Relaxed surfaces of FeBO3 (R-3c)

Miller indices refer to the conventional cell with roughly a = 4.6 Å, c = 14.5 Å. A slab's termination, or an adsorbate's site, needn't be the most stable one. Unless it was free, the lattice is the bulk crystal's, which may come from another functional.

A (10-14) slab with OH added as an adsorbate (B12Fe12HO37, net moment 3 μB), relaxed in r2SCAN+U with the first 20 atoms held:
62
Lattice="4.6333 7.2179 0 -4.6333 7.2179 0 0 0 21.1279" pbc="T T F"
O 0.789 1.514 5.868
O -0.804 5.128 5.867
O 0.791 8.735 5.866
O -0.804 12.344 5.866
O -1.347 2.413 6.501
O -3.3 6.021 6.501
O 1.335 6.022 6.501
O -1.347 9.631 6.5
B 0.049 2.408 6.556
B -0.061 6.018 6.557
B 0.049 9.627 6.555
B -0.062 13.235 6.556
Fe -2.248 4.246 6.707
Fe 2.385 4.245 6.707
Fe -2.398 7.854 6.707
Fe 2.235 7.855 6.707
O 0.69 3.338 7.393
O -0.701 6.947 7.396
O 3.931 6.946 7.396
O 0.69 10.556 7.395
O -1.626 4.529 8.542
O -3.018 8.106 8.545
O 1.622 8.124 8.535
O -1.632 11.755 8.568
O -0.947 1.797 9.303
Fe 0.001 3.597 9.294
B -2.329 5.419 9.319
O 0.918 5.405 9.304
Fe 0.003 7.219 9.299
Fe 4.6 7.204 9.325
B -2.315 9 9.31
O -0.946 9.011 9.328
B 2.317 9.031 9.303
Fe -0.011 10.826 9.312
O 0.935 12.634 9.315
B 2.284 5.406 9.366
O 1.621 9.954 10.04
O 1.626 2.674 10.089
O -1.624 6.307 10.103
O 2.966 6.296 10.166
O 0.801 7.527 11.14
O -0.708 3.846 11.181
O -3.936 7.481 11.214
O -0.749 11.128 11.236
Fe -2.252 6.577 11.942
Fe -2.308 10.064 11.915
Fe 2.201 10.241 11.901
B 0.022 1.173 12.037
B -0.064 4.748 12.018
O 1.331 4.821 12.014
Fe 2.22 6.618 11.955
B -0.16 12.11 12.039
O 3.263 8.386 12.093
O 1.225 12.135 12.153
O -1.236 8.253 12.313
B 0.246 8.219 12.381
O 0.784 2.081 12.71
O 3.68 5.802 12.705
O 0.773 9.469 12.691
O -0.835 5.55 12.792
O 1.001 7.218 13.365
H 0.356 6.466 13.474

A (10-14) slab with OH added as an adsorbate (B12Fe12HO37, net moment 1 μB), relaxed in r2SCAN+U with the first 20 atoms held:
62
Lattice="4.6333 7.2179 0 -4.6333 7.2179 0 0 0 21.1279" pbc="T T F"
O 0.789 1.514 5.868
O -0.804 5.128 5.867
O 0.791 8.735 5.866
O -0.804 12.344 5.866
O -1.347 2.413 6.501
O -3.3 6.021 6.501
O 1.335 6.022 6.501
O -1.347 9.631 6.5
B 0.049 2.408 6.556
B -0.061 6.018 6.557
B 0.049 9.627 6.555
B -0.062 13.235 6.556
Fe -2.248 4.246 6.707
Fe 2.385 4.245 6.707
Fe -2.398 7.854 6.707
Fe 2.235 7.855 6.707
O 0.69 3.338 7.393
O -0.701 6.947 7.396
O 3.931 6.946 7.396
O 0.69 10.556 7.395
O 1.625 8.132 8.529
O -1.626 4.529 8.553
O -3.027 8.109 8.552
O -1.638 11.739 8.558
O -0.939 1.803 9.305
Fe 0.011 3.605 9.271
B -2.332 5.421 9.327
O 0.925 5.395 9.328
Fe 0.011 7.234 9.335
Fe 4.59 7.196 9.33
B -2.325 9.008 9.312
O -0.96 9.026 9.312
B 2.327 9.024 9.298
Fe -0.018 10.823 9.3
O 0.934 12.635 9.321
B 2.299 5.417 9.351
O 1.627 9.945 10.044
O 1.61 2.681 10.099
O -1.63 6.31 10.113
O 2.987 6.306 10.128
O 0.75 7.548 11.109
O -0.751 3.821 11.237
O -0.725 11.09 11.224
O -3.95 7.504 11.269
Fe -2.237 6.617 11.938
Fe -2.332 10.125 11.922
Fe 2.257 10.214 11.863
B 0.054 1.248 12.08
B -0.09 4.717 12.103
O 1.295 4.725 12.127
Fe 2.276 6.573 12.072
O 3.281 8.518 12.111
B -0.077 12.018 12.052
O 1.334 12.001 12.084
B 0.236 8.192 12.317
O -1.235 8.321 12.301
O 0.854 9.511 12.608
O 0.826 2.098 12.784
O -0.865 5.564 12.821
O -0.797 12.907 12.757
O 0.866 7.341 13.407
H 0.241 6.601 13.582

A (10-14) slab with OH added as an adsorbate (B12Fe12HO37, net moment 1 μB), relaxed in r2SCAN+U with the first 20 atoms held:
62
Lattice="4.6333 7.2179 0 -4.6333 7.2179 0 0 0 21.1279" pbc="T T F"
O 0.789 1.514 5.868
O -0.804 5.128 5.867
O 0.791 8.735 5.866
O -0.804 12.344 5.866
O -1.347 2.413 6.501
O -3.3 6.021 6.501
O 1.335 6.022 6.501
O -1.347 9.631 6.5
B 0.049 2.408 6.556
B -0.061 6.018 6.557
B 0.049 9.627 6.555
B -0.062 13.235 6.556
Fe -2.248 4.246 6.707
Fe 2.385 4.245 6.707
Fe -2.398 7.854 6.707
Fe 2.235 7.855 6.707
O 0.69 3.338 7.393
O -0.701 6.947 7.396
O 3.931 6.946 7.396
O 0.69 10.556 7.395
O -1.631 4.527 8.544
O 1.624 8.132 8.53
O -3.026 8.115 8.557
O -1.633 11.731 8.571
O -0.941 1.803 9.311
Fe 0.017 3.613 9.282
B -2.338 5.416 9.319
O 0.93 5.405 9.314
Fe -0.001 7.231 9.329
Fe 4.593 7.201 9.343
B -2.323 9.015 9.318
O -0.957 9.039 9.306
B 2.327 9.025 9.294
Fe -0.01 10.815 9.279
O 0.924 12.62 9.329
B 2.299 5.416 9.355
O 1.631 9.954 10.039
O 1.62 2.688 10.108
O -1.645 6.309 10.1
O 2.99 6.292 10.142
O 0.698 7.563 11.098
O -0.694 3.868 11.185
O -3.978 7.504 11.257
O -0.66 10.994 11.37
Fe 2.286 10.253 11.83
Fe -2.274 6.578 11.929
Fe -2.383 10.101 11.957
B 0.013 1.218 12.092
B -0.05 4.74 12.076
O 1.332 4.741 12.141
Fe 2.27 6.616 12.066
O 3.249 8.485 12.136
B -0.071 12.035 12.136
O 1.327 12.058 12.145
B 0.126 8.189 12.29
O -1.335 8.279 12.269
O 0.673 9.525 12.64
O 0.773 2.084 12.799
O -0.835 5.569 12.807
O -0.83 12.931 12.774
O 0.817 7.402 13.385
H 0.195 6.648 13.562

A (10-14) slab with O added as an adsorbate (B12Fe12O37), relaxed in r2SCAN+U with the first 20 atoms held:
61
Lattice="4.6333 7.2179 0 -4.6333 7.2179 0 0 0 21.1279" pbc="T T F"
O 0.789 1.514 5.868
O -0.804 5.128 5.867
O 0.791 8.735 5.866
O -0.804 12.344 5.866
O -1.347 2.413 6.501
O -3.3 6.021 6.501
O 1.335 6.022 6.501
O -1.347 9.631 6.5
B 0.049 2.408 6.556
B -0.061 6.018 6.557
B 0.049 9.627 6.555
B -0.062 13.235 6.556
Fe -2.248 4.246 6.707
Fe 2.385 4.245 6.707
Fe -2.398 7.854 6.707
Fe 2.235 7.855 6.707
O 0.69 3.338 7.393
O -0.701 6.947 7.396
O 3.931 6.946 7.396
O 0.69 10.556 7.395
O -1.647 4.536 8.536
O -1.62 11.726 8.546
O -3.016 8.118 8.554
O 1.614 8.118 8.556
O -0.944 1.782 9.311
Fe -0.027 3.629 9.32
B -2.334 5.429 9.323
O 0.945 5.425 9.304
B 2.309 5.412 9.302
Fe -0.009 7.21 9.323
Fe 4.618 7.222 9.305
B -2.309 9.017 9.314
O -0.942 9.021 9.326
B 2.319 9.013 9.333
Fe 0.032 10.82 9.295
O 0.928 12.646 9.334
O 1.625 2.699 10.083
O -1.639 6.333 10.087
O 3.002 6.305 10.088
O 1.621 9.907 10.104
O -0.745 3.894 11.09
O -0.671 11.126 11.213
O 0.629 7.467 11.293
O -3.915 7.551 11.332
Fe -2.28 10.238 11.839
Fe 2.28 6.479 11.907
B -0.096 1.157 12.044
Fe -2.156 6.513 11.971
Fe 2.285 10.21 11.985
O 1.356 4.671 12.147
O 3.187 8.34 12.088
B 0.033 8.443 12.119
B -0.051 12.065 12.08
O 1.333 12.051 12.15
O -1.379 8.448 12.196
B -0.103 4.473 12.293
O 0.574 2.212 12.758
O -0.805 5.578 12.814
O 0.775 9.348 12.772
O -0.833 12.927 12.754
O -0.32 3.264 13.278

A (10-14) slab with O added as an adsorbate (B12Fe12O37, net moment 4 μB), relaxed in r2SCAN+U with the first 20 atoms held:
61
Lattice="4.6333 7.2179 0 -4.6333 7.2179 0 0 0 21.1279" pbc="T T F"
O 0.789 1.514 5.868
O -0.804 5.128 5.867
O 0.791 8.735 5.866
O -0.804 12.344 5.866
O -1.347 2.413 6.501
O -3.3 6.021 6.501
O 1.335 6.022 6.501
O -1.347 9.631 6.5
B 0.049 2.408 6.556
B -0.061 6.018 6.557
B 0.049 9.627 6.555
B -0.062 13.235 6.556
Fe -2.248 4.246 6.707
Fe 2.385 4.245 6.707
Fe -2.398 7.854 6.707
Fe 2.235 7.855 6.707
O 0.69 3.338 7.393
O -0.701 6.947 7.396
O 3.931 6.946 7.396
O 0.69 10.556 7.395
O -3.009 8.124 8.547
O 1.613 8.11 8.544
O -1.631 11.731 8.544
O -1.631 4.541 8.561
O -0.944 1.797 9.305
Fe -0.013 3.61 9.294
O 0.933 5.412 9.307
B 2.301 5.416 9.307
Fe -4.627 7.212 9.306
Fe -0.036 7.203 9.329
B -2.31 9.025 9.316
O -0.943 9.025 9.315
B 2.32 9.008 9.302
Fe 0.001 10.828 9.303
O 0.925 12.631 9.309
B -2.336 5.424 9.357
O 1.622 2.717 10.071
O 3.008 6.311 10.074
O 1.624 9.914 10.067
O -1.661 6.314 10.151
O -0.719 3.888 11.214
O -3.906 7.492 11.225
O 0.718 7.482 11.209
O -0.68 11.101 11.234
Fe 2.397 6.583 11.911
Fe -2.394 10.215 11.907
Fe 2.255 10.159 11.896
B -0.081 4.839 12.009
Fe -2.313 6.593 12.044
B 0.048 8.385 12.043
B -0.041 12.056 12.047
O 1.369 12.063 12.042
B 0.085 1.201 12.074
O 1.311 4.828 12.109
O -1.348 8.363 12.094
O 3.316 8.414 12.112
O 0.797 2.138 12.731
O -0.786 5.78 12.69
O 0.777 9.307 12.719
O -0.793 12.922 12.746
O -2.933 6.896 13.604

A (10-14) slab with O added as an adsorbate (B12Fe12O37), relaxed in r2SCAN+U with the first 20 atoms held:
61
Lattice="4.6333 7.2179 0 -4.6333 7.2179 0 0 0 21.1279" pbc="T T F"
O 0.789 1.514 5.868
O -0.804 5.128 5.867
O 0.791 8.735 5.866
O -0.804 12.344 5.866
O -1.347 2.413 6.501
O -3.3 6.021 6.501
O 1.335 6.022 6.501
O -1.347 9.631 6.5
B 0.049 2.408 6.556
B -0.061 6.018 6.557
B 0.049 9.627 6.555
B -0.062 13.235 6.556
Fe -2.248 4.246 6.707
Fe 2.385 4.245 6.707
Fe -2.398 7.854 6.707
Fe 2.235 7.855 6.707
O 0.69 3.338 7.393
O -0.701 6.947 7.396
O 3.931 6.946 7.396
O 0.69 10.556 7.395
O -3.009 8.12 8.539
O 1.607 8.109 8.548
O -1.636 4.534 8.56
O -1.629 11.742 8.55
O -0.952 1.797 9.306
Fe -0.017 3.609 9.294
O 0.932 5.416 9.321
B 2.299 5.422 9.319
Fe -4.625 7.212 9.311
Fe -0.046 7.2 9.344
B -2.307 9.022 9.3
O -0.94 9.031 9.29
B 2.312 9.008 9.306
Fe 0.009 10.827 9.272
O 0.927 12.625 9.326
B -2.328 5.427 9.365
O 1.625 2.712 10.057
O 3.004 6.319 10.089
O 1.613 9.913 10.075
O -1.647 6.309 10.151
O -0.701 3.863 11.204
O -3.909 7.521 11.197
O 0.707 7.518 11.249
O -0.745 11.07 11.257
Fe 2.407 6.62 11.925
Fe -2.339 10.189 11.88
Fe 2.255 10.208 11.905
B 0.102 1.21 12.027
B -0.032 4.771 12.031
O -1.315 8.561 12.042
O 1.38 4.725 12.072
Fe -2.293 6.567 12.138
B 0.083 8.486 12.054
B -0.076 12.01 12.087
O 1.302 11.953 12.075
O 3.352 8.44 12.155
O 0.84 2.19 12.664
O -0.691 5.689 12.744
O -0.818 12.916 12.748
O 0.839 9.328 12.781
O -2.839 6.898 13.621

A (10-14) slab with O added as an adsorbate (B12Fe12O37, net moment 2 μB), relaxed in r2SCAN+U with the first 20 atoms held:
61
Lattice="4.6333 7.2179 0 -4.6333 7.2179 0 0 0 21.1279" pbc="T T F"
O 0.789 1.514 5.868
O -0.804 5.128 5.867
O 0.791 8.735 5.866
O -0.804 12.344 5.866
O -1.347 2.413 6.501
O -3.3 6.021 6.501
O 1.335 6.022 6.501
O -1.347 9.631 6.5
B 0.049 2.408 6.556
B -0.061 6.018 6.557
B 0.049 9.627 6.555
B -0.062 13.235 6.556
Fe -2.248 4.246 6.707
Fe 2.385 4.245 6.707
Fe -2.398 7.854 6.707
Fe 2.235 7.855 6.707
O 0.69 3.338 7.393
O -0.701 6.947 7.396
O 3.931 6.946 7.396
O 0.69 10.556 7.395
O -3.011 8.113 8.546
O 1.615 8.113 8.545
O -1.636 11.734 8.542
O -1.63 4.546 8.568
O -0.946 1.802 9.302
Fe -0.009 3.607 9.301
O 0.929 5.413 9.315
B 2.298 5.415 9.31
Fe -0.021 7.213 9.33
Fe 4.627 7.211 9.299
B -2.312 9.02 9.307
O -0.945 9.02 9.289
B 2.318 9.014 9.306
Fe -0.004 10.824 9.302
O 0.923 12.631 9.317
B -2.343 5.418 9.366
O 1.62 2.706 10.068
O 3.004 6.312 10.074
O 1.622 9.917 10.069
O -1.66 6.301 10.174
O -0.692 3.869 11.231
O -3.916 7.491 11.207
O 0.721 7.493 11.212
O -0.701 11.092 11.202
Fe 2.405 6.58 11.92
Fe -2.373 10.2 11.899
Fe 2.247 10.187 11.909
B -0.059 4.821 12.031
Fe -2.282 6.629 12.027
B 0.081 8.437 12.033
O -1.305 8.484 12.026
B -0.047 12.006 12.05
B 0.074 1.177 12.077
O 1.329 4.813 12.119
O 3.318 8.398 12.12
O 1.343 11.974 12.086
O -0.785 5.745 12.714
O -0.798 12.889 12.738
O 0.819 2.073 12.768
O 0.825 9.297 12.759
O -2.903 7.074 13.587

A (10-14) slab with O2H added as an adsorbate (B12Fe12HO38, net moment 1 μB), relaxed in r2SCAN+U with the first 20 atoms held:
63
Lattice="4.6333 7.2179 0 -4.6333 7.2179 0 0 0 21.1279" pbc="T T F"
O 0.789 1.514 5.868
O -0.804 5.128 5.867
O 0.791 8.735 5.866
O -0.804 12.344 5.866
O -1.347 2.413 6.501
O -3.3 6.021 6.501
O 1.335 6.022 6.501
O -1.347 9.631 6.5
B 0.049 2.408 6.556
B -0.061 6.018 6.557
B 0.049 9.627 6.555
B -0.062 13.235 6.556
Fe -2.248 4.246 6.707
Fe 2.385 4.245 6.707
Fe -2.398 7.854 6.707
Fe 2.235 7.855 6.707
O 0.69 3.338 7.393
O -0.701 6.947 7.396
O 3.931 6.946 7.396
O 0.69 10.556 7.395
O -1.635 4.512 8.543
O -3.016 8.123 8.547
O -1.624 11.727 8.549
O 1.621 8.14 8.553
O -0.945 1.804 9.324
Fe -0.014 3.609 9.315
B -2.333 5.41 9.31
O 0.935 5.413 9.305
B 2.303 5.408 9.31
Fe 0.003 7.223 9.298
Fe 4.617 7.218 9.304
B -2.313 9.026 9.309
O -0.946 9.027 9.311
B 2.317 9.036 9.338
Fe 0.012 10.817 9.329
O 0.934 12.627 9.333
O 1.617 2.707 10.076
O -1.628 6.318 10.062
O 2.998 6.31 10.081
O 1.628 9.928 10.118
O -0.711 3.893 11.216
O -3.948 7.47 11.227
O 0.678 7.489 11.217
O -0.705 11.117 11.245
Fe -2.243 6.62 11.882
Fe 2.358 6.576 11.913
Fe -2.415 10.202 11.912
Fe 2.286 10.143 12.033
B 0.048 1.18 12.067
B -0.077 4.822 12.05
O 1.317 4.808 12.122
O -1.367 8.422 12.091
B 0.031 8.416 12.053
O 3.288 8.375 12.123
B -0.1 12.038 12.108
O 1.297 12.044 12.255
O 0.783 2.082 12.747
O -0.812 5.731 12.729
O 0.753 9.289 12.769
O -0.854 12.915 12.801
H 1.632 11.88 13.861
O -1.773 3.318 14.048
O -2.537 4.204 14.641

A (10-14) slab with O2H added as an adsorbate (B12Fe12HO38, net moment 1 μB), relaxed in r2SCAN+U with the first 20 atoms held:
63
Lattice="4.6333 7.2179 0 -4.6333 7.2179 0 0 0 21.1279" pbc="T T F"
O 0.789 1.514 5.868
O -0.804 5.128 5.867
O 0.791 8.735 5.866
O -0.804 12.344 5.866
O -1.347 2.413 6.501
O -3.3 6.021 6.501
O 1.335 6.022 6.501
O -1.347 9.631 6.5
B 0.049 2.408 6.556
B -0.061 6.018 6.557
B 0.049 9.627 6.555
B -0.062 13.235 6.556
Fe -2.248 4.246 6.707
Fe 2.385 4.245 6.707
Fe -2.398 7.854 6.707
Fe 2.235 7.855 6.707
O 0.69 3.338 7.393
O -0.701 6.947 7.396
O 3.931 6.946 7.396
O 0.69 10.556 7.395
O -1.632 4.514 8.547
O -3.022 8.115 8.549
O 1.623 8.123 8.542
O -1.633 11.748 8.559
O -0.942 1.806 9.315
Fe 0.008 3.615 9.296
B -2.334 5.415 9.311
O 0.933 5.417 9.32
B 2.306 5.43 9.347
Fe 0 7.215 9.309
Fe 4.604 7.206 9.333
B -2.317 9.016 9.308
O -0.949 9.022 9.302
B 2.325 9.018 9.308
Fe -0.016 10.828 9.3
O 0.932 12.63 9.318
O 1.62 2.703 10.075
O -1.632 6.315 10.077
O 2.994 6.318 10.127
O 1.62 9.921 10.072
O -0.689 3.883 11.221
O -3.933 7.495 11.249
O 0.691 7.519 11.201
O -0.675 11.067 11.233
Fe -2.244 6.583 11.911
Fe -2.393 10.203 11.911
Fe 2.283 10.206 11.868
B 0.044 8.412 12.041
B 0.069 1.217 12.085
B -0.045 4.813 12.063
O 1.345 4.789 12.112
Fe 2.374 6.593 12.076
O -1.337 8.422 12.124
O 3.308 8.453 12.143
B -0.031 12.004 12.058
O 1.369 11.993 12.107
O -0.788 5.709 12.743
O 0.816 2.102 12.775
O 0.809 9.281 12.794
O -0.747 12.893 12.76
H 1.251 8.606 13.971
O 1.732 6.795 14.076
O 1.544 7.919 14.721
